Relaxed structures: P-3m1 Pr2O3(0001) on Fd-3m Ge(111)

1 cell of Pr2O3(0001) on 1 of Ge(111), with [1-210] along [10-1]; the film is strained by +3.1% and +3.1% in the plane and −4.3% along its normal. The learned potential PET-MAD placed the film on the substrate, for up to three pairs of terminations. DFT then relaxed up to 6 Å on each side of the interface, with the rest of the substrate held and the rest of the film rigid, and the same atoms of each slab alone.

The interface (14 Ge, 1 H, 9 O and 6 Pr atoms), relaxed in r2SCAN+rVV10:
30
Lattice="4.0008 0 0 -2.0004 3.4648 0 0 0 53.76" pbc="T T F"
H 2.011 1.156 6.951
Ge 2.009 1.157 8.492
Ge 0.008 2.312 9.271
Ge 0.007 2.311 11.716
Ge 0.007 0.001 12.539
Ge 0 0 14.988
Ge 2 1.155 15.804
Ge 2 1.155 18.254
Ge 0 2.31 19.071
Ge 0 2.31 21.521
Ge 0 0 22.338
Ge -1.996 3.46 24.789
Ge 2 1.152 25.578
Ge 2.011 1.143 28.025
Ge 0.006 2.301 28.599
O 0.012 2.297 30.494
Pr 2.017 1.139 31.209
O -1.985 3.449 32.552
Pr 0.002 2.301 34.06
O 2.005 1.144 34.641
O 0.003 2.3 36.43
Pr 2.003 1.145 37.022
O 2.003 3.454 38.434
Pr 0.002 2.3 39.847
O 2.003 1.145 40.439
O 0.003 2.302 42.236
Pr 2.004 1.142 42.867
O 1.999 3.461 44.307
Pr 0.009 2.294 45.804
O 2.007 1.142 46.38

The strained slab of P-3m1 Pr2O3(0001) alone (9 O and 6 Pr atoms), relaxed in r2SCAN+rVV10:
15
Lattice="4.0008 0 0 -2.0004 3.4648 0 0 0 30.24" pbc="T T F"
O -0.029 2.3 7.327
Pr 1.971 1.145 7.885
O 1.971 3.456 9.336
Pr -0.029 2.301 10.742
O 1.971 1.146 11.335
O -0.03 2.301 13.117
Pr 1.971 1.146 13.708
O 1.971 3.455 15.121
Pr -0.03 2.301 16.533
O 1.971 1.146 17.125
O -0.029 2.303 18.923
Pr 1.972 1.143 19.554
O 1.967 3.462 20.994
Pr -0.023 2.295 22.491
O 1.975 1.143 23.067
